Relaxed crystal structures

La9In3O2 (P-3m1), relaxed in r2SCAN:
{"group": "P-3m1", "cell": {"a": 7.235, "c": 8.888}, "sites": [["La", "3e", 0.5, 0, 0], ["La", "6i", 0.1703, 0.8297, 0.332], ["In", "1a", 0, 0, 0], ["In", "2d", "1/3", "2/3", 0.6667], ["O", "2d", "1/3", "2/3", 0.1577]]}

PuGaSb2 (C2221), relaxed in r2SCAN:
{"group": "C222_1", "cell": {"a": 4.3, "b": 22.19, "c": 4.377}, "sites": [["Pu", "4b", 0, 0.137, 0.25], ["Ga", "4a", 0.1499, 0, 0], ["Sb", "4b", 0, 0.4079, 0.25], ["Sb", "4b", 0, 0.7499, 0.25]]}

URhSi2 (Pnma), relaxed in r2SCAN:
{"group": "Pnma", "cell": {"a": 6.98, "b": 4.05, "c": 9.821}, "sites": [["U", "4c", 0.1481, 0.25, 0.1272], ["Rh", "4c", 0.4851, 0.25, 0.8893], ["Si", "4c", 0.1509, 0.25, 0.819], ["Si", "4c", 0.209, 0.25, 0.4256]]}
